Relaxed structures: Ba2Pt2In

Films of Ba2Pt2In were cut with (010) or (100) faces. Each has the bulk's composition, and bare surfaces. Indices refer to the conventional cell of the ordered crystal (C2/c). The in-plane lattice was held at the bulk's, and all atoms relaxed.

Ba2Pt2In (C2/c), relaxed in PBEsol:
{"group": "C2/c", "cell": {"a": 10.375, "b": 6.209, "c": 8.441, "beta": 102.93}, "sites": [["Ba", "8f", 0.1459, 0.1417, 0.1446], ["In", "4e", 0, 0.3741, 0.75], ["Pt", "8f", 0.1378, 0.3633, 0.5017]]}

The (010) surface of Ba2Pt2In (C2/c), 9.3 Å film, relaxed in r2SCAN:
30
Lattice="8.4856 -0.0143 0 -2.3519 10.3195 0 0 0 20.9681" pbc="T T F"
Ba 2.293 3.378 6.381
Ba -0.402 6.934 6.381
In 2.121 -0.004 6.677
Pt -0.054 1.453 6.938
Pt 1.945 8.859 6.938
In 6.364 -0.011 7.808
Ba 6.457 3.616 8.1
Ba 3.92 6.683 8.1
Pt 3.963 1.538 8.264
Pt 6.414 8.76 8.264
Pt 3.348 3.814 9.594
Pt -1.457 6.499 9.594
Ba 0.956 1.548 9.732
In 0.945 5.156 9.712
Ba 0.935 8.764 9.732
Ba 5.199 1.541 11.236
Ba 5.178 8.757 11.236
In 5.188 5.149 11.256
Pt 7.59 3.807 11.374
Pt 2.786 6.492 11.374
Pt -0.28 1.545 12.704
Pt 2.171 8.767 12.704
Ba 2.214 3.623 12.868
Ba -0.323 6.69 12.868
In 2.121 -0.004 13.161
Pt 4.189 1.446 14.03
Pt 6.188 8.852 14.03
In 6.364 -0.011 14.291
Ba 6.536 3.371 14.587
Ba 3.84 6.927 14.587

The (010) surface of Ba2Pt2In (C2/c), 9.3 Å film, relaxed in PBEsol:
30
Lattice="8.441 0 0 -2.3225 10.1115 0 0 0 20.9681" pbc="T T F"
Ba 2.277 3.353 6.476
Ba -0.379 6.759 6.476
In 2.11 0 6.694
Pt -0.041 1.45 7.022
Pt 1.939 8.661 7.022
In 6.331 0 7.834
Ba 6.415 3.558 8.151
Ba 3.924 6.553 8.151
Pt 3.951 1.487 8.273
Pt 6.389 8.624 8.273
Pt 3.335 3.738 9.611
Pt -1.437 6.373 9.611
In 0.949 5.056 9.7
Ba 0.973 1.506 9.762
Ba 0.925 8.605 9.762
Ba 5.194 1.506 11.206
Ba 5.145 8.605 11.206
In 5.17 5.056 11.268
Pt 7.556 3.738 11.357
Pt 2.783 6.373 11.357
Pt -0.27 1.487 12.695
Pt 2.168 8.624 12.695
Ba 2.194 3.558 12.818
Ba -0.296 6.553 12.818
In 2.11 0 13.134
Pt 4.18 1.45 13.946
Pt 6.159 8.661 13.946
In 6.331 0 14.275
Ba 6.498 3.353 14.493
Ba 3.841 6.759 14.493

The (100) surface of Ba2Pt2In (C2/c), 10.1 Å film, relaxed in r2SCAN:
20
Lattice="8.4856 0 0 0 6.3155 0 0 0 21.0067" pbc="T T F"
Ba 1.9 1.994 6.118
Ba 6.142 4.321 6.118
Pt 5.002 0.974 6.744
Pt 0.76 5.342 6.744
In 7.48 0.763 7.87
In 3.237 5.552 7.87
Pt 1.446 0.929 9.349
Pt 5.689 5.386 9.349
Ba 4.49 2.313 9.398
Ba 0.247 4.003 9.398
Ba 7.498 0.845 11.609
Ba 3.255 5.471 11.609
Pt 2.056 2.229 11.658
Pt 6.299 4.087 11.658
In 4.508 2.394 13.137
In 0.265 3.921 13.137
Pt 6.985 2.184 14.263
Pt 2.743 4.131 14.263
Ba 1.603 1.163 14.889
Ba 5.845 5.152 14.889

The (100) surface of Ba2Pt2In (C2/c), 10.1 Å film, relaxed in PBEsol:
20
Lattice="8.441 0 0 0 6.2093 0 0 0 21.0067" pbc="T T F"
Ba 1.915 1.989 6.227
Ba 6.135 4.22 6.227
Pt 4.984 0.962 6.817
Pt 0.764 5.248 6.817
In 7.448 0.782 7.907
In 3.228 5.427 7.907
Pt 1.438 0.912 9.354
Ba 4.463 2.261 9.437
Ba 0.243 3.948 9.437
Pt 5.659 5.297 9.354
Ba 7.461 0.844 11.57
Ba 3.241 5.366 11.57
Pt 2.045 2.193 11.653
Pt 6.266 4.017 11.653
In 4.476 2.322 13.1
In 0.256 3.887 13.1
Pt 6.94 2.143 14.19
Pt 2.72 4.066 14.19
Ba 1.569 1.116 14.78
Ba 5.789 5.094 14.78
